Relaxed structures: Rb3Li2I5

In Rb3Li2I5, one I atom in 25 (4-fold site) was replaced by Cl or Se. All runs used one cell of 50 atoms, in which the atoms and the lattice relaxed.

Rb3Li2I5 (Immm), relaxed in HSE06:
{"group": "Immm", "cell": {"a": 4.588, "b": 6.264, "c": 27.301}, "sites": [["I", "2b", 0, 0.5, 0.5], ["I", "4i", 0, 0, 0.3856], ["I", "4j", 0, 0.5, 0.2754], ["Li", "4i", 0, 0, 0.2836], ["Rb", "2d", 0, 0.5, 0], ["Rb", "4i", 0, 0, 0.1165]]}

Rb3Li2I5 (Immm), relaxed in PBEsol:
{"group": "Immm", "cell": {"a": 4.484, "b": 6.083, "c": 27.023}, "sites": [["I", "2b", 0, 0.5, 0.5], ["I", "4i", 0, 0, 0.387], ["I", "4j", 0, 0.5, 0.2773], ["Li", "4i", 0, 0, 0.2842], ["Rb", "2d", 0, 0.5, 0], ["Rb", "4i", 0, 0, 0.1152]]}

Rb3Li2I5 (Immm), relaxed in HISS:
{"group": "Immm", "cell": {"a": 4.553, "b": 6.217, "c": 27.217}, "sites": [["I", "2b", 0, 0.5, 0.5], ["I", "4i", 0, 0, 0.3861], ["I", "4j", 0, 0.5, 0.2762], ["Li", "4i", 0, 0, 0.2838], ["Rb", "2d", 0, 0.5, 0], ["Rb", "4i", 0, 0, 0.1158]]}

Cl substituting for I (4-fold site) in Rb3Li2I5 (Immm), 1 in 25, relaxed in HSE06:
50
Lattice="9.142 0 -6.2754 4.5733 0 12.5543 -6.8577 -13.5651 -3.1394" pbc="T T T"
Rb 2.295 -13.563 -9.374
I 6.858 -3.206 -6.399
I 4.65 -7.41 -6.297
Rb 2.285 -10.329 -6.236
I 2.271 -6.114 -3.161
I 6.862 -0.063 -3.161
Rb 2.275 -13.563 -3.098
I -0.03 -10.459 -3.135
I 4.563 -10.438 -3.119
Li -0.164 -7.626 -3.136
Rb 4.579 -3.199 -3.137
Li 4.575 -7.673 -2.978
I 6.879 -6.11 -3
Li -2.28 -5.909 -0.671
I -0.062 -7.434 -0.072
Li 6.891 -5.865 -0.136
I -0.003 -13.546 0.046
I 4.571 -13.516 0.041
Rb 2.26 -10.381 0.004
I 4.571 -7.469 0.041
I 2.287 -3.089 0.018
Rb 4.571 -0.008 0.041
Rb -2.294 -10.417 0.061
Rb 6.883 -10.381 0.079
I 6.856 -3.089 0.064
Li 2.252 -5.865 0.219
Li 4.568 -7.673 3.061
I 2.264 -6.11 3.083
Rb -2.293 -13.558 3.206
Rb 2.294 -13.558 3.152
I 0 -10.425 3.179
I 4.58 -10.438 3.201
Li 0 -7.674 3.179
Li 9.307 -7.626 3.218
I 6.871 -6.114 3.243
Rb 0 -3.193 3.179
Rb 4.564 -3.199 3.22
Rb 9.105 -3.159 3.177
I 2.281 -0.063 3.244
I 0.004 -13.546 6.312
Rb 2.295 -10.417 6.297
Li 6.858 -5.871 6.318
I 6.858 -3.071 6.318
I 0.063 -7.434 6.43
I 4.493 -7.41 6.38
I 2.285 -3.206 6.481
Li 2.281 -5.909 7.029
I 0.03 -10.459 9.492
Cl 2.287 -6.266 9.456
Rb 4.611 -3.159 9.459

Cl substituting for I (4-fold site) in Rb3Li2I5 (Immm), 1 in 25, relaxed in PBEsol:
50
Lattice="8.942 0 -6.083 4.4714 0 12.1667 -6.7067 -13.4223 -3.0418" pbc="T T T"
Rb 2.248 -13.419 -9.087
I 4.528 -7.388 -6.069
I 6.708 -3.122 -6.148
Rb 2.235 -10.277 -6.044
Rb 2.223 -13.419 -3.001
I -0.028 -10.365 -3.027
I 4.465 -10.377 -3.018
Li 4.484 -7.607 -2.964
Li -0.187 -7.543 -3.012
I 2.201 -6.006 -3.022
Rb 4.477 -3.132 -3.02
I 6.712 -0.044 -3.041
I 6.721 -5.986 -2.93
Li -2.236 -5.82 -0.551
I 0 -13.412 0.047
I 4.471 -13.403 0.039
Rb 2.216 -10.302 0.017
I -0.069 -7.409 -0.03
I 4.471 -7.449 0.039
Li 6.727 -5.796 -0.04
I 2.236 -3.018 0.016
Rb 4.471 0 0.039
Rb -2.241 -10.346 0.057
Rb 6.726 -10.302 0.062
Li 2.215 -5.796 0.119
I 6.706 -3.018 0.063
Li 4.458 -7.607 3.043
I 2.221 -5.986 3.009
I 0 -10.358 3.081
I 4.478 -10.377 3.097
Li 0 -7.599 3.081
Li 9.129 -7.543 3.091
I 6.742 -6.006 3.101
Rb 0 -3.131 3.081
Rb 4.465 -3.132 3.099
Rb 8.929 -3.111 3.08
I 2.231 -0.044 3.119
I 0 -13.412 6.115
Rb 2.242 -10.346 6.105
I 4.414 -7.388 6.148
Li 6.707 -5.793 6.123
I 6.707 -3.019 6.123
Rb 4.466 0.001 6.14
Rb 8.948 0.001 6.105
I 0.069 -7.409 6.191
I 2.234 -3.122 6.226
Li 2.236 -5.82 6.713
I 0.028 -10.365 9.189
Cl 2.236 -6.121 9.164
Rb 4.485 -3.111 9.166

Cl substituting for I (4-fold site) in Rb3Li2I5 (Immm), 1 in 25, relaxed in r2SCAN:
50
Lattice="9.0822 0 -6.2537 4.5423 0 12.5091 -6.8123 -13.5408 -3.1277" pbc="T T T"
I 4.616 -7.429 -6.269
I 6.814 -3.174 -6.339
Rb 2.27 -10.35 -6.214
Rb 9.092 0 -6.216
I -0.028 -10.453 -3.115
I 4.534 -10.448 -3.105
Li -0.169 -7.605 -3.11
I 2.252 -6.074 -3.134
Rb 4.547 -3.162 -3.115
I 6.817 -0.048 -3.136
Li 4.548 -7.667 -2.995
I 6.831 -6.067 -3.003
Li -2.269 -5.882 -0.635
I -0.068 -7.446 -0.062
Li 6.839 -5.852 -0.112
I 0 -13.53 0.047
I 4.541 -13.513 0.041
Rb 2.245 -10.391 0.012
I 4.541 -7.492 0.041
I 2.272 -3.063 0.018
Rb 4.541 -0.003 0.041
Rb 9.073 0 0.043
Rb -2.278 -10.429 0.059
Rb 6.837 -10.391 0.07
I 6.811 -3.063 0.064
Li 2.243 -5.852 0.194
Li 4.534 -7.667 3.076
I 2.252 -6.067 3.085
I 0 -10.43 3.168
I 4.548 -10.448 3.186
Li 0 -7.662 3.168
Li 9.252 -7.605 3.192
I 6.831 -6.074 3.216
Rb 0 -3.16 3.168
Rb 4.536 -3.162 3.196
Rb 9.067 -3.149 3.167
I 2.266 -0.048 3.217
I 0.001 -13.53 6.288
Rb 2.279 -10.429 6.276
I 4.466 -7.429 6.35
Li 6.813 -5.857 6.295
I 6.813 -3.053 6.295
Rb 4.535 0 6.317
Rb 9.09 0 6.273
I 0.069 -7.446 6.397
I 2.268 -3.174 6.421
Li 2.269 -5.882 6.97
I 0.029 -10.453 9.45
Cl 2.271 -6.183 9.422
Rb 4.558 -3.149 9.424

Cl substituting for I (4-fold site) in Rb3Li2I5 (Immm), 1 in 25, relaxed in HISS:
50
Lattice="9.0733 0 -6.2231 4.5385 0 12.4491 -6.8059 -13.5184 -3.113" pbc="T T T"
Rb 2.278 -13.516 -9.296
I 6.806 -3.18 -6.33
Rb 2.268 -10.324 -6.184
I 4.608 -7.409 -6.228
Rb 2.257 -13.516 -3.072
I -0.029 -10.432 -3.105
I 4.529 -10.422 -3.091
Li -0.172 -7.6 -3.096
I 2.243 -6.069 -3.117
Rb 4.545 -3.169 -3.105
I 6.811 -0.054 -3.127
Li 4.542 -7.649 -2.993
I 6.825 -6.063 -2.986
Li -2.265 -5.883 -0.639
I -0.065 -7.432 -0.056
Li 6.833 -5.843 -0.106
I -0.004 -13.502 0.046
I 4.537 -13.483 0.041
Rb 2.245 -10.361 0.008
I 4.537 -7.468 0.041
I 2.27 -3.062 0.017
Rb 4.537 -0.006 0.041
Rb -2.277 -10.401 0.06
Rb 6.829 -10.361 0.073
I 6.804 -3.062 0.064
Li 2.241 -5.843 0.187
Rb 2.276 -13.511 3.129
Li 4.532 -7.649 3.074
I 2.25 -6.063 3.068
Rb -2.275 -13.511 3.176
I 0 -10.406 3.152
I 4.545 -10.422 3.172
Li 0 -7.648 3.152
Li 9.246 -7.6 3.178
I 6.831 -6.069 3.198
Rb 0 -3.167 3.152
Rb 4.529 -3.169 3.187
Rb 9.042 -3.129 3.151
I 2.263 -0.054 3.208
Rb 2.277 -10.401 6.244
I 0.005 -13.502 6.258
I 4.466 -7.409 6.309
Li 6.806 -5.845 6.265
I 6.806 -3.05 6.265
I 0.066 -7.432 6.361
I 2.268 -3.18 6.411
Li 2.266 -5.883 6.943
I 0.03 -10.432 9.409
Cl 2.27 -6.228 9.377
Rb 4.571 -3.129 9.38

Se substituting for I (4-fold site) in Rb3Li2I5 (Immm), 1 in 25, spin-polarized, relaxed in HSE06:
50
Lattice="9.0743 0 -6.1587 4.7863 0 12.6744 -6.9303 -13.5491 -3.2578" pbc="T T T"
I 4.73 -7.232 -6.514
Rb 2.194 -10.206 -6.225
I 6.845 -3.086 -6.226
I 2.352 -6.188 -3.222
I -0.031 -10.493 -3.113
I 4.549 -10.392 -3.13
Rb 4.521 -3.178 -3.092
Li -0.148 -7.687 -2.952
I 6.854 -6.099 -3.008
I 6.829 -0.023 -3.029
Li 4.589 -7.682 -2.77
Li -2.035 -5.776 -0.484
Li 6.856 -5.847 -0.18
Rb 2.277 -10.454 0.035
Rb -2.297 -10.363 -0.043
I 0.094 -7.453 0.011
I 2.303 -3.133 0.049
Rb 0.02 -0.011 0.041
I 4.588 -13.487 0.112
I 4.588 -7.482 0.112
Rb 4.588 -0.033 0.112
Rb 6.898 -10.454 0.189
I 6.872 -3.133 0.175
Rb 9.155 -0.011 0.183
Li 2.319 -5.847 0.404
Li 4.586 -7.682 2.994
Rb -2.246 -13.537 3.163
Rb 2.347 -13.537 3.22
I 0.05 -10.444 3.191
Li 0.05 -7.697 3.191
Li 9.323 -7.687 3.176
I 2.322 -6.099 3.232
Rb 0.05 -3.128 3.191
Rb 4.654 -3.178 3.316
I 2.346 -0.023 3.253
I 6.931 -0.015 3.304
I 4.626 -10.392 3.354
I 6.823 -6.188 3.447
Rb 9.251 -3.32 3.397
Rb 2.398 -10.363 6.426
I 0.007 -7.453 6.372
Li 6.981 -5.849 6.449
I 6.981 -3.066 6.449
I 2.33 -3.086 6.45
I 4.445 -7.232 6.738
Li 2.135 -5.776 6.867
I 0.132 -10.493 9.496
Se 2.444 -6.3 9.529
Rb 4.711 -3.32 9.501
I 7.031 -0.015 9.595

Se substituting for I (4-fold site) in Rb3Li2I5 (Immm), 1 in 25, spin-polarized, relaxed in PBEsol:
50
Lattice="8.8901 0 -5.9649 4.6567 0 12.2285 -6.7734 -13.423 -3.1318" pbc="T T T"
I 4.62 -7.195 -6.23
Rb 2.16 -10.146 -6.015
I 6.694 -3.015 -6.001
I -0.024 -10.409 -3.02
I 4.456 -10.333 -3.037
I 2.282 -6.089 -3.043
Rb 4.438 -3.116 -2.978
I 6.713 -5.965 -2.92
I 6.689 -0.011 -2.924
Li -0.165 -7.625 -2.826
Li 4.529 -7.615 -2.783
Li -1.978 -5.708 -0.407
Rb 2.239 -10.381 0.04
Rb -2.238 -10.308 -0.038
Li 6.694 -5.793 -0.022
I 2.242 -3.058 0.03
Rb 0.016 -0.007 0.039
I 4.488 -13.379 0.099
I 0.079 -7.459 0.062
I 4.488 -7.487 0.099
Rb 4.488 -0.027 0.099
Rb 6.736 -10.381 0.158
Li 2.282 -5.793 0.22
I 6.733 -3.058 0.168
Rb 8.96 -0.007 0.159
Li 4.447 -7.615 2.981
Li 9.14 -7.625 3.024
Rb -2.199 -13.416 3.056
Rb 2.285 -13.416 3.107
I 0.043 -10.392 3.081
Li 0.043 -7.628 3.081
I 2.263 -5.965 3.117
Rb 0.043 -3.073 3.081
I 2.287 -0.011 3.122
I 4.52 -10.333 3.235
I 6.694 -6.089 3.241
Rb 4.538 -3.116 3.176
I 6.774 -0.013 3.175
Rb 9.067 -3.282 3.26
I 0.007 -7.459 6.101
Rb 2.323 -10.308 6.201
Li 6.816 -5.774 6.213
I 2.282 -3.015 6.199
I 6.816 -3.02 6.213
I 4.356 -7.195 6.428
Li 2.064 -5.708 6.57
I 0.11 -10.409 9.183
Se 2.371 -6.209 9.196
Rb 4.566 -3.282 9.167
I 6.859 -0.013 9.252

Se substituting for I (4-fold site) in Rb3Li2I5 (Immm), 1 in 25, spin-polarized, relaxed in r2SCAN:
50
Lattice="9.0243 0 -6.1534 4.7279 0 12.6163 -6.8761 -13.5254 -3.2314" pbc="T T T"
I 4.691 -7.26 -6.445
Rb 2.192 -10.22 -6.206
I 6.796 -3.068 -6.199
I 2.32 -6.143 -3.182
I -0.029 -10.484 -3.102
I 4.522 -10.399 -3.116
Rb 4.5 -3.143 -3.08
I 6.809 -6.049 -3.009
I 6.792 -0.01 -3.024
Li -0.154 -7.671 -2.935
Li 4.566 -7.669 -2.793
Li -2.028 -5.769 -0.47
Li 6.81 -5.834 -0.147
Rb 2.267 -10.458 0.037
Rb -2.275 -10.383 -0.035
I 0.08 -7.48 0.033
I 2.283 -3.099 0.041
Rb 0.014 -0.006 0.044
I 4.556 -13.488 0.102
I 4.556 -7.505 0.102
Rb 4.556 -0.028 0.102
Rb 6.845 -10.458 0.168
I 6.829 -3.099 0.164
Rb 9.097 -0.006 0.161
Li 2.302 -5.834 0.352
Li 4.546 -7.669 2.997
Li 9.266 -7.671 3.139
Rb -2.236 -13.518 3.151
Rb 2.324 -13.518 3.207
I 0.044 -10.452 3.179
Li 0.044 -7.683 3.179
I 2.303 -6.049 3.214
Rb 0.044 -3.102 3.179
I 2.32 -0.01 3.228
I 4.59 -10.399 3.321
Rb 4.612 -3.143 3.285
I 6.879 -0.019 3.276
I 6.791 -6.143 3.387
Rb 9.186 -3.275 3.36
I 0.007 -7.48 6.326
Rb 2.363 -10.383 6.393
Li 6.92 -5.834 6.411
I 2.315 -3.068 6.403
I 6.92 -3.046 6.411
I 4.42 -7.26 6.65
Li 2.115 -5.769 6.828
I 0.116 -10.484 9.46
Se 2.408 -6.251 9.487
Rb 4.654 -3.275 9.461
I 6.961 -0.019 9.545

Se substituting for I (4-fold site) in Rb3Li2I5 (Immm), 1 in 25, spin-polarized, relaxed in HISS:
50
Lattice="9.0118 0 -6.1119 4.7286 0 12.5416 -6.8702 -13.5189 -3.2149" pbc="T T T"
I 4.674 -7.25 -6.416
Rb 2.187 -10.206 -6.167
I 6.792 -3.069 -6.166
I -0.03 -10.479 -3.081
I 4.513 -10.388 -3.102
I 2.318 -6.135 -3.142
Rb 4.497 -3.151 -3.062
I 6.803 -6.054 -2.989
I 6.78 -0.016 -3.002
Li -0.137 -7.677 -2.92
Li 4.559 -7.662 -2.797
Li -2.03 -5.77 -0.422
Li 6.798 -5.836 -0.119
Rb -2.28 -10.364 -0.033
Rb 2.264 -10.445 0.039
I 0.08 -7.473 0.034
I 2.281 -3.103 0.048
Rb 0.018 -0.007 0.043
I 4.551 -13.473 0.104
I 4.551 -7.5 0.104
Rb 4.551 -0.031 0.104
Rb 6.838 -10.445 0.169
I 6.821 -3.103 0.16
Rb 9.084 -0.007 0.164
Li 2.304 -5.836 0.327
Li 4.543 -7.662 3.005
Rb -2.231 -13.508 3.134
Li 9.239 -7.677 3.128
Rb 2.321 -13.508 3.186
I 0.045 -10.442 3.16
Li 0.045 -7.682 3.16
I 2.299 -6.054 3.197
Rb 0.045 -3.109 3.16
I 2.322 -0.016 3.209
I 4.589 -10.388 3.31
I 6.784 -6.135 3.35
Rb 9.17 -3.275 3.338
Rb 4.605 -3.151 3.27
I 6.872 -0.015 3.263
I 0.01 -7.473 6.286
Rb 2.37 -10.364 6.353
Li 6.915 -5.833 6.375
I 2.31 -3.069 6.374
I 6.915 -3.054 6.375
I 4.428 -7.25 6.624
Li 2.12 -5.77 6.741
I 0.12 -10.479 9.4
Se 2.409 -6.255 9.431
Rb 4.66 -3.275 9.412
I 6.959 -0.015 9.486
